Relaxed structures from a DFT study of interstitial H at the Σ9 (221)[1-10] symmetric tilt grain boundary in fluorite CoSi2

They can include metastable forms and reference structures, such as a clean host or a free molecule. Learned potentials proposed many of the starting structures, and made any amorphous part.

A slab (Co84HSi168), relaxed in r2SCAN with the first 42 atoms held:
253
Lattice="11.276 0 0 0 11.276 0 0 0 37.57" pbc="T T F"
Si 0.838 6.887 16.794
Si 4.597 6.887 16.794
Si 8.356 6.887 16.794
Si 2.748 1.218 16.913
Si 6.507 1.218 16.913
Si 10.266 1.218 16.913
Co 0.875 2.453 17.428
Co 4.633 2.453 17.428
Co 8.392 2.453 17.428
Si 2.754 3.601 17.701
Si 6.513 3.601 17.701
Si 10.271 3.601 17.701
Si 0.875 9.292 17.97
Si 4.634 9.292 17.97
Si 8.392 9.292 17.97
Co 2.731 10.625 18.199
Co 6.49 10.625 18.199
Co 10.249 10.625 18.199
Si 0.838 0.519 18.541
Si 4.596 0.519 18.541
Si 8.355 0.519 18.541
Si 1.045 6.157 19.025
Si 4.804 6.157 19.025
Si 8.562 6.157 19.025
Co 2.91 4.987 19.367
Co 6.669 4.987 19.367
Co 10.427 4.987 19.367
Si 1.008 3.654 19.596
Si 4.766 3.654 19.596
Si 8.525 3.654 19.596
Si 2.888 9.239 19.865
Si 6.646 9.239 19.865
Si 10.405 9.239 19.865
Co 1.008 8.091 20.138
Co 4.767 8.091 20.138
Co 8.525 8.091 20.138
Si 2.893 6.856 20.653
Si 6.652 6.856 20.653
Si 10.41 6.856 20.653
Si 1.044 1.249 20.772
Si 4.803 1.249 20.772
Si 8.562 1.249 20.772
Si 2.748 5.023 6.491
Si 6.506 5.023 6.491
Si 10.265 5.023 6.491
Co 0.868 6.327 6.803
Co 4.626 6.327 6.803
Co 8.385 6.327 6.803
Si 2.747 7.514 7.316
Si 6.506 7.514 7.316
Si 10.265 7.514 7.316
Si 0.867 1.931 7.374
Si 4.626 1.931 7.374
Si 8.385 1.931 7.374
Co 2.746 3.149 7.701
Co 6.505 3.149 7.701
Co 10.263 3.149 7.701
Si 0.867 4.425 8.098
Si 4.625 4.425 8.098
Si 8.384 4.425 8.098
Si 2.746 10.044 8.156
Si 6.505 10.044 8.156
Si 10.263 10.044 8.156
Co 0.866 11.248 8.526
Co 4.625 11.248 8.526
Co 8.383 11.248 8.526
Si 2.746 1.25 8.993
Si 6.504 1.25 8.993
Si 10.263 1.25 8.993
Si 0.869 6.908 9.006
Si 4.627 6.908 9.006
Si 8.386 6.908 9.006
Co 2.748 8.147 9.487
Co 6.506 8.147 9.487
Co 10.265 8.147 9.487
Si 2.745 3.777 9.894
Si 6.504 3.777 9.894
Si 10.263 3.777 9.894
Si 0.867 9.398 9.897
Si 4.625 9.398 9.897
Si 8.384 9.398 9.897
Co 0.865 5.031 10.329
Co 4.624 5.031 10.329
Co 8.383 5.031 10.329
Si 0.864 0.619 10.74
Si 4.622 0.619 10.74
Si 8.381 0.619 10.74
Si 2.744 6.264 10.802
Si 6.502 6.264 10.802
Si 10.261 6.264 10.802
Co 2.742 1.88 11.198
Co 6.5 1.88 11.198
Co 10.259 1.88 11.198
Si 0.861 3.137 11.652
Si 4.62 3.137 11.652
Si 8.379 3.137 11.652
Si 2.74 8.769 11.697
Si 6.499 8.769 11.697
Si 10.258 8.769 11.697
Co 0.862 10.028 12.105
Co 4.62 10.028 12.105
Co 8.379 10.028 12.105
Si 2.741 0.001 12.517
Si 6.499 0.001 12.517
Si 10.258 0.001 12.517
Si 0.86 5.641 12.553
Si 4.619 5.641 12.553
Si 8.377 5.641 12.553
Co 2.739 6.886 13.025
Co 6.497 6.886 13.025
Co 10.256 6.886 13.025
Si 2.738 2.519 13.41
Si 6.497 2.519 13.41
Si 10.255 2.519 13.41
Si 0.857 8.155 13.439
Si 4.616 8.155 13.439
Si 8.375 8.155 13.439
Co 0.857 3.771 13.886
Co 4.615 3.771 13.886
Co 8.374 3.771 13.886
Si 0.859 10.637 14.316
Si 4.618 10.637 14.316
Si 8.376 10.637 14.316
Si 2.734 5.017 14.365
Si 6.493 5.017 14.365
Si 10.251 5.017 14.365
Co 2.738 0.627 14.717
Co 6.497 0.627 14.717
Co 10.255 0.627 14.717
Si 0.858 1.861 15.167
Si 4.617 1.861 15.167
Si 8.375 1.861 15.167
Si 2.727 7.503 15.214
Si 6.485 7.503 15.214
Si 10.244 7.503 15.214
Co 0.852 8.762 15.686
Co 4.61 8.762 15.686
Co 8.369 8.763 15.686
Si 2.732 10.016 16.049
Si 6.491 10.016 16.049
Si 10.25 10.016 16.049
Si 0.854 4.34 16.06
Si 4.613 4.34 16.06
Si 8.372 4.34 16.059
Co 2.722 5.629 16.668
Co 6.481 5.629 16.667
Co 10.239 5.629 16.667
Co 2.922 11.269 20.894
Co 6.68 11.267 20.897
Co 10.438 11.268 20.895
Si 2.91 4.378 21.518
Si 6.669 4.376 21.517
Si 10.427 4.376 21.517
Si 1.033 9.979 21.505
Si 4.789 9.978 21.507
Si 8.549 9.978 21.505
Co 1.033 3.124 21.881
Co 4.792 3.124 21.881
Co 8.551 3.122 21.881
Si 2.918 1.863 22.355
Si 6.676 1.863 22.355
Si 10.437 1.863 22.355
Si 1.029 7.499 22.4
Si 4.786 7.499 22.401
Si 8.545 7.498 22.399
Co 6.667 6.263 22.847
Co 10.426 6.264 22.847
Co 2.908 6.265 22.85
Si 8.548 4.997 23.25
Si 2.914 10.655 23.203
Si 6.672 10.653 23.201
Si 10.434 10.654 23.201
Si 1.031 4.999 23.252
Si 4.788 4.999 23.253
Co 1.037 9.41 23.676
Co 4.794 9.409 23.68
Co 8.553 9.41 23.677
Si 1.04 2.515 24.13
Si 4.797 2.515 24.13
Si 8.557 2.51 24.128
Si 2.915 8.154 24.169
Si 6.673 8.156 24.154
Si 10.434 8.158 24.152
Co 2.919 1.247 24.546
Co 6.675 1.243 24.544
Co 10.439 1.243 24.545
Si 6.677 5.635 25.045
Si 10.436 5.635 25.046
Si 1.042 11.27 25.028
Si 4.796 11.271 25.028
Si 8.557 11.274 25.016
Si 2.918 5.647 25.055
Co 1.042 4.389 25.462
Co 4.798 4.391 25.464
Co 8.558 4.384 25.459
Si 2.921 3.129 25.876
Si 6.678 3.128 25.868
Si 10.44 3.126 25.873
Si 1.042 8.777 25.907
Si 4.798 8.775 25.914
Si 8.557 8.772 25.908
Co 2.92 7.526 26.384
Co 6.679 7.515 26.363
Co 10.438 7.518 26.359
Si 2.925 0.623 26.768
Si 6.677 0.614 26.767
Si 10.448 0.614 26.767
Si 1.042 6.258 26.826
Si 4.799 6.258 26.829
Si 8.559 6.253 26.817
Co 8.564 10.66 27.239
Co 1.056 10.656 27.254
Co 4.796 10.656 27.256
Si 1.042 3.76 27.669
Si 4.806 3.759 27.67
Si 8.564 3.751 27.665
Si 2.929 9.396 27.728
Si 6.682 9.405 27.676
Si 10.447 9.405 27.68
Co 2.925 2.512 28.094
Co 6.684 2.504 28.077
Co 10.447 2.501 28.085
Si 10.418 6.879 28.548
Si 1.051 1.262 28.567
Si 4.807 1.263 28.563
Si 8.565 1.262 28.557
Si 2.92 6.893 28.575
Si 6.691 6.884 28.563
Co 1.04 5.619 29.043
Co 4.8 5.613 29.046
Co 8.559 5.6 29.031
Si 2.92 4.417 29.39
Si 6.679 4.404 29.414
Si 10.444 4.406 29.406
Si 1.049 10.047 29.47
Si 4.8 10.04 29.481
Si 8.571 10.049 29.466
Co 6.691 8.775 29.872
Co 10.455 8.767 29.878
Co 2.93 8.748 29.993
Si 6.696 1.876 30.245
Si 1.015 7.536 30.205
Si 4.847 7.55 30.195
Si 8.569 7.556 30.199
Si 2.935 1.861 30.254
Si 10.449 1.86 30.251
Co 1.053 0.664 30.773
Co 4.82 0.679 30.769
Co 8.568 0.677 30.762
Si 6.696 10.649 31.072
Si 10.445 10.649 31.073
Si 2.943 10.703 31.082
H 2.28 8.015 31.255

A slab (Co84HSi168), relaxed in r2SCAN with the first 42 atoms held:
253
Lattice="11.276 0 0 0 11.276 0 0 0 37.57" pbc="T T F"
Si 0.838 6.887 16.794
Si 4.597 6.887 16.794
Si 8.356 6.887 16.794
Si 2.748 1.218 16.913
Si 6.507 1.218 16.913
Si 10.266 1.218 16.913
Co 0.875 2.453 17.428
Co 4.633 2.453 17.428
Co 8.392 2.453 17.428
Si 2.754 3.601 17.701
Si 6.513 3.601 17.701
Si 10.271 3.601 17.701
Si 0.875 9.292 17.97
Si 4.634 9.292 17.97
Si 8.392 9.292 17.97
Co 2.731 10.625 18.199
Co 6.49 10.625 18.199
Co 10.249 10.625 18.199
Si 0.838 0.519 18.541
Si 4.596 0.519 18.541
Si 8.355 0.519 18.541
Si 1.045 6.157 19.025
Si 4.804 6.157 19.025
Si 8.562 6.157 19.025
Co 2.91 4.987 19.367
Co 6.669 4.987 19.367
Co 10.427 4.987 19.367
Si 1.008 3.654 19.596
Si 4.766 3.654 19.596
Si 8.525 3.654 19.596
Si 2.888 9.239 19.865
Si 6.646 9.239 19.865
Si 10.405 9.239 19.865
Co 1.008 8.091 20.138
Co 4.767 8.091 20.138
Co 8.525 8.091 20.138
Si 2.893 6.856 20.653
Si 6.652 6.856 20.653
Si 10.41 6.856 20.653
Si 1.044 1.249 20.772
Si 4.803 1.249 20.772
Si 8.562 1.249 20.772
Si 2.747 5.023 6.489
Si 6.506 5.023 6.489
Si 10.265 5.023 6.489
Co 0.867 6.327 6.801
Co 4.626 6.327 6.801
Co 8.385 6.327 6.801
Si 2.747 7.514 7.315
Si 6.506 7.514 7.315
Si 10.264 7.514 7.315
Si 0.867 1.931 7.372
Si 4.626 1.931 7.372
Si 8.384 1.931 7.372
Co 2.746 3.149 7.7
Co 6.505 3.149 7.7
Co 10.263 3.149 7.7
Si 0.867 4.425 8.097
Si 4.625 4.425 8.097
Si 8.384 4.425 8.097
Si 2.746 10.044 8.155
Si 6.505 10.044 8.155
Si 10.263 10.044 8.155
Co 0.866 11.247 8.525
Co 4.625 11.247 8.525
Co 8.383 11.247 8.525
Si 2.745 1.25 8.992
Si 6.504 1.25 8.992
Si 10.263 1.25 8.992
Si 0.868 6.907 9.005
Si 4.627 6.907 9.005
Si 8.386 6.907 9.005
Co 2.748 8.147 9.486
Co 6.506 8.147 9.486
Co 10.265 8.147 9.486
Si 2.745 3.777 9.893
Si 6.504 3.777 9.893
Si 10.263 3.777 9.893
Si 0.867 9.398 9.897
Si 4.625 9.398 9.896
Si 8.384 9.398 9.897
Co 0.865 5.03 10.328
Co 4.624 5.031 10.328
Co 8.383 5.03 10.328
Si 0.863 0.619 10.739
Si 4.622 0.619 10.739
Si 8.381 0.619 10.739
Si 2.743 6.263 10.802
Si 6.502 6.263 10.802
Si 10.261 6.263 10.802
Co 2.742 1.88 11.197
Co 6.5 1.88 11.197
Co 10.259 1.88 11.197
Si 0.861 3.137 11.651
Si 4.62 3.137 11.651
Si 8.379 3.137 11.651
Si 2.74 8.769 11.697
Si 6.499 8.769 11.697
Si 10.258 8.769 11.697
Co 0.862 10.028 12.104
Co 4.62 10.028 12.104
Co 8.379 10.028 12.104
Si 2.741 0.001 12.517
Si 6.499 0.001 12.517
Si 10.258 0.001 12.517
Si 0.86 5.641 12.552
Si 4.619 5.641 12.552
Si 8.377 5.641 12.552
Co 2.738 6.886 13.025
Co 6.497 6.886 13.025
Co 10.256 6.886 13.025
Si 2.738 2.519 13.409
Si 6.497 2.519 13.409
Si 10.255 2.519 13.409
Si 0.857 8.155 13.439
Si 4.616 8.155 13.438
Si 8.374 8.155 13.439
Co 0.857 3.771 13.885
Co 4.615 3.771 13.885
Co 8.374 3.771 13.885
Si 0.859 10.637 14.315
Si 4.618 10.637 14.315
Si 8.376 10.637 14.316
Si 2.734 5.017 14.364
Si 6.493 5.017 14.364
Si 10.251 5.017 14.364
Co 2.738 0.627 14.717
Co 6.497 0.627 14.717
Co 10.255 0.627 14.717
Si 0.858 1.861 15.167
Si 4.617 1.861 15.167
Si 8.375 1.861 15.167
Si 2.727 7.503 15.214
Si 6.485 7.503 15.214
Si 10.244 7.503 15.214
Co 0.852 8.762 15.686
Co 4.61 8.762 15.686
Co 8.369 8.763 15.686
Si 2.733 10.016 16.049
Si 6.491 10.016 16.049
Si 10.25 10.016 16.049
Si 0.854 4.339 16.059
Si 4.613 4.34 16.059
Si 8.372 4.339 16.059
Co 2.722 5.629 16.667
Co 6.481 5.629 16.666
Co 10.239 5.629 16.667
Co 2.921 11.268 20.897
Co 6.681 11.268 20.897
Co 10.439 11.266 20.901
Si 2.91 4.377 21.517
Si 6.668 4.376 21.517
Si 10.427 4.378 21.517
Si 1.032 9.976 21.508
Si 4.79 9.978 21.505
Si 8.548 9.977 21.508
Co 1.032 3.124 21.88
Co 4.791 3.125 21.882
Co 8.551 3.124 21.88
Si 2.918 1.865 22.351
Si 6.677 1.865 22.351
Si 10.435 1.864 22.353
Si 1.028 7.498 22.4
Si 4.786 7.499 22.401
Si 8.543 7.498 22.4
Co 2.908 6.263 22.849
Co 6.665 6.263 22.849
Co 10.425 6.265 22.847
Si 1.03 5 23.25
Si 8.547 5 23.25
Si 2.915 10.655 23.201
Si 6.672 10.655 23.201
Si 10.431 10.652 23.204
Si 4.788 4.998 23.258
Co 1.038 9.407 23.682
Co 4.795 9.41 23.677
Co 8.551 9.407 23.682
Si 1.038 2.517 24.127
Si 4.797 2.519 24.131
Si 8.556 2.517 24.127
Si 2.918 8.153 24.163
Si 6.671 8.153 24.163
Si 10.432 8.156 24.159
Co 2.917 1.25 24.54
Co 6.678 1.25 24.54
Co 10.435 1.247 24.543
Si 1.039 0 25.014
Si 4.797 0.002 25.01
Si 8.556 0.001 25.014
Si 2.919 5.639 25.049
Si 6.676 5.639 25.049
Si 10.435 5.64 25.046
Co 1.038 4.392 25.461
Co 4.798 4.391 25.475
Co 8.558 4.392 25.461
Si 2.918 3.132 25.868
Si 6.68 3.132 25.868
Si 10.437 3.128 25.867
Si 1.045 8.768 25.916
Si 4.799 8.779 25.908
Si 8.553 8.768 25.916
Co 2.93 7.511 26.377
Co 6.671 7.511 26.376
Co 10.438 7.513 26.371
Si 2.921 0.621 26.759
Si 6.683 0.621 26.759
Si 10.44 0.623 26.767
Si 1.044 6.258 26.828
Si 8.558 6.258 26.829
Si 4.801 6.247 26.853
Co 1.045 10.664 27.237
Co 4.803 10.672 27.233
Co 8.562 10.664 27.237
Si 1.043 3.757 27.661
Si 4.804 3.775 27.687
Si 8.564 3.757 27.662
Si 2.926 9.412 27.677
Si 6.681 9.412 27.677
Si 10.442 9.411 27.676
Co 2.926 2.506 28.075
Co 6.684 2.506 28.074
Co 10.443 2.512 28.085
Si 1.048 1.265 28.557
Si 4.806 1.273 28.561
Si 8.564 1.265 28.557
Si 2.929 6.894 28.574
Si 6.679 6.895 28.573
Si 10.441 6.886 28.576
Co 1.054 5.611 29.046
Co 8.553 5.611 29.047
Co 4.805 5.585 29.132
Si 2.897 4.38 29.383
Si 6.712 4.377 29.383
Si 10.442 4.414 29.399
Si 1.049 10.06 29.468
Si 4.804 10.095 29.461
Si 8.56 10.06 29.468
Co 2.937 8.783 29.873
Co 6.672 8.782 29.873
Co 10.442 8.783 29.87
Si 10.443 1.863 30.248
Si 1.049 7.577 30.191
Si 4.805 7.604 30.212
Si 8.562 7.577 30.193
Si 2.92 1.871 30.255
Si 6.691 1.873 30.256
H 4.812 5.962 30.684
Co 1.045 0.683 30.763
Co 4.805 0.701 30.767
Co 8.565 0.683 30.762
Si 2.929 10.658 31.081
Si 6.682 10.658 31.08
Si 10.443 10.651 31.079

A slab (Co84HSi168), relaxed in r2SCAN with the first 42 atoms held:
253
Lattice="11.276 0 0 0 11.276 0 0 0 37.57" pbc="T T F"
Si 0.838 6.887 16.794
Si 4.597 6.887 16.794
Si 8.356 6.887 16.794
Si 2.748 1.218 16.913
Si 6.507 1.218 16.913
Si 10.266 1.218 16.913
Co 0.875 2.453 17.428
Co 4.633 2.453 17.428
Co 8.392 2.453 17.428
Si 2.754 3.601 17.701
Si 6.513 3.601 17.701
Si 10.271 3.601 17.701
Si 0.875 9.292 17.97
Si 4.634 9.292 17.97
Si 8.392 9.292 17.97
Co 2.731 10.625 18.199
Co 6.49 10.625 18.199
Co 10.249 10.625 18.199
Si 0.838 0.519 18.541
Si 4.596 0.519 18.541
Si 8.355 0.519 18.541
Si 1.045 6.157 19.025
Si 4.804 6.157 19.025
Si 8.562 6.157 19.025
Co 2.91 4.987 19.367
Co 6.669 4.987 19.367
Co 10.427 4.987 19.367
Si 1.008 3.654 19.596
Si 4.766 3.654 19.596
Si 8.525 3.654 19.596
Si 2.888 9.239 19.865
Si 6.646 9.239 19.865
Si 10.405 9.239 19.865
Co 1.008 8.091 20.138
Co 4.767 8.091 20.138
Co 8.525 8.091 20.138
Si 2.893 6.856 20.653
Si 6.652 6.856 20.653
Si 10.41 6.856 20.653
Si 1.044 1.249 20.772
Si 4.803 1.249 20.772
Si 8.562 1.249 20.772
H 2.747 3.435 6.006
Si 6.502 5.036 6.493
Si 10.269 5.037 6.494
Si 2.748 5.073 6.471
Co 0.884 6.322 6.798
Co 4.61 6.322 6.798
Co 8.385 6.325 6.803
Si 6.501 7.513 7.315
Si 10.27 7.513 7.314
Si 2.748 7.57 7.324
Si 0.837 1.897 7.38
Si 4.657 1.896 7.38
Si 8.385 1.922 7.364
Co 2.747 3.11 7.571
Co 6.497 3.144 7.682
Co 10.271 3.145 7.682
Si 0.872 4.422 8.091
Si 4.621 4.422 8.091
Si 8.384 4.416 8.088
Si 2.746 10.031 8.155
Si 6.504 10.039 8.155
Si 10.264 10.039 8.155
Co 0.868 11.241 8.531
Co 4.623 11.241 8.53
Co 8.384 11.244 8.531
Si 6.51 1.244 8.997
Si 10.257 1.245 8.997
Si 2.746 1.262 8.97
Si 0.875 6.905 9.003
Si 4.621 6.905 9.003
Si 8.386 6.902 9.005
Co 2.748 8.144 9.51
Co 6.506 8.138 9.489
Co 10.266 8.139 9.489
Si 2.746 3.752 9.837
Si 6.502 3.769 9.883
Si 10.265 3.769 9.883
Si 0.866 9.393 9.903
Si 4.627 9.393 9.903
Si 8.384 9.391 9.898
Co 0.877 5.016 10.31
Co 4.614 5.016 10.31
Co 8.383 5.02 10.32
Si 0.864 0.62 10.74
Si 4.622 0.62 10.739
Si 8.381 0.615 10.745
Si 2.744 6.256 10.81
Si 6.495 6.25 10.797
Si 10.269 6.25 10.797
Co 2.742 1.884 11.177
Co 6.501 1.879 11.197
Co 10.259 1.88 11.197
Si 0.863 3.136 11.65
Si 4.619 3.136 11.65
Si 8.379 3.135 11.654
Si 2.741 8.77 11.709
Si 6.499 8.765 11.697
Si 10.259 8.765 11.696
Co 0.86 10.029 12.108
Co 4.622 10.029 12.108
Co 8.38 10.023 12.106
Si 2.741 0.009 12.512
Si 6.502 0.001 12.518
Si 10.257 0.001 12.518
Si 0.864 5.632 12.537
Si 4.616 5.632 12.537
Si 8.378 5.635 12.546
Co 2.739 6.883 13.03
Co 6.495 6.879 13.021
Co 10.259 6.879 13.02
Si 2.738 2.513 13.395
Si 6.496 2.517 13.408
Si 10.256 2.517 13.408
Si 8.375 8.148 13.437
Si 0.858 8.152 13.439
Si 4.617 8.152 13.439
Co 0.858 3.769 13.884
Co 4.614 3.768 13.884
Co 8.374 3.771 13.886
Si 0.859 10.638 14.317
Si 4.618 10.638 14.317
Si 8.377 10.636 14.315
Si 2.734 5.014 14.365
Si 6.492 5.014 14.363
Si 10.253 5.014 14.363
Co 2.738 0.627 14.716
Co 6.497 0.626 14.718
Co 10.255 0.626 14.718
Si 0.859 1.86 15.166
Si 4.617 1.86 15.166
Si 8.376 1.861 15.167
Si 2.727 7.502 15.216
Si 6.485 7.5 15.21
Si 10.245 7.5 15.21
Co 0.851 8.762 15.686
Co 4.611 8.763 15.686
Co 8.369 8.761 15.684
Si 2.733 10.016 16.048
Si 6.492 10.015 16.049
Si 10.249 10.015 16.049
Si 0.855 4.339 16.058
Si 4.612 4.339 16.058
Si 8.372 4.34 16.059
Co 2.722 5.63 16.671
Co 6.481 5.629 16.666
Co 10.24 5.629 16.667
Co 2.921 11.267 20.898
Co 6.68 11.267 20.899
Co 10.439 11.267 20.899
Si 2.91 4.378 21.517
Si 6.668 4.377 21.517
Si 10.427 4.377 21.517
Si 1.031 9.977 21.507
Si 4.79 9.977 21.507
Si 8.549 9.977 21.507
Co 1.033 3.124 21.88
Co 4.792 3.124 21.88
Co 8.55 3.124 21.88
Si 2.918 1.865 22.352
Si 6.677 1.865 22.353
Si 10.435 1.865 22.353
Si 1.027 7.498 22.399
Si 4.786 7.498 22.399
Si 8.544 7.498 22.399
Co 2.908 6.265 22.849
Co 6.666 6.264 22.849
Co 10.425 6.264 22.849
Si 2.914 10.654 23.202
Si 6.673 10.654 23.202
Si 10.431 10.654 23.202
Si 1.03 4.999 23.251
Si 4.788 4.999 23.251
Si 8.547 4.999 23.251
Co 1.036 9.409 23.681
Co 4.794 9.409 23.681
Co 8.553 9.409 23.681
Si 1.038 2.516 24.127
Si 4.797 2.516 24.127
Si 8.555 2.516 24.127
Si 2.915 8.156 24.157
Si 6.673 8.156 24.157
Si 10.432 8.156 24.157
Co 2.917 1.247 24.541
Co 6.676 1.247 24.541
Co 10.435 1.247 24.541
Si 1.038 0.002 25.014
Si 4.797 0.002 25.014
Si 8.556 0.002 25.014
Si 2.917 5.638 25.049
Si 6.676 5.638 25.049
Si 10.435 5.638 25.049
Co 1.039 4.389 25.462
Co 4.798 4.389 25.462
Co 8.556 4.389 25.462
Si 2.919 3.13 25.869
Si 6.678 3.13 25.869
Si 10.436 3.13 25.869
Si 1.04 8.774 25.915
Si 4.798 8.774 25.915
Si 8.557 8.773 25.915
Co 2.92 7.517 26.369
Co 6.679 7.517 26.369
Co 10.438 7.517 26.369
Si 2.922 0.624 26.764
Si 6.68 0.624 26.764
Si 10.439 0.624 26.765
Si 1.041 6.257 26.827
Si 4.8 6.257 26.827
Si 8.559 6.257 26.827
Co 1.044 10.667 27.238
Co 4.803 10.667 27.238
Co 8.561 10.667 27.238
Si 1.044 3.759 27.669
Si 4.803 3.759 27.669
Si 8.562 3.759 27.669
Si 2.924 9.413 27.674
Si 6.683 9.413 27.674
Si 10.441 9.413 27.674
Co 2.925 2.508 28.08
Co 6.684 2.508 28.08
Co 10.443 2.508 28.08
Si 1.046 1.268 28.56
Si 4.805 1.268 28.56
Si 8.564 1.268 28.56
Si 2.923 6.886 28.574
Si 6.682 6.886 28.573
Si 10.441 6.886 28.574
Co 1.044 5.608 29.041
Co 4.803 5.608 29.041
Co 8.561 5.608 29.041
Si 2.924 4.405 29.411
Si 6.683 4.405 29.411
Si 10.441 4.405 29.411
Si 1.045 10.061 29.469
Si 4.804 10.061 29.469
Si 8.562 10.061 29.469
Co 2.924 8.785 29.867
Co 6.683 8.785 29.867
Co 10.441 8.785 29.867
Si 1.046 7.567 30.195
Si 4.804 7.567 30.195
Si 8.563 7.567 30.195
Si 2.925 1.874 30.251
Si 6.684 1.874 30.251
Si 10.443 1.874 30.251
Co 1.046 0.687 30.764
Co 4.804 0.687 30.764
Co 8.563 0.687 30.764
Si 2.926 10.659 31.077
Si 6.684 10.659 31.077
Si 10.443 10.659 31.077
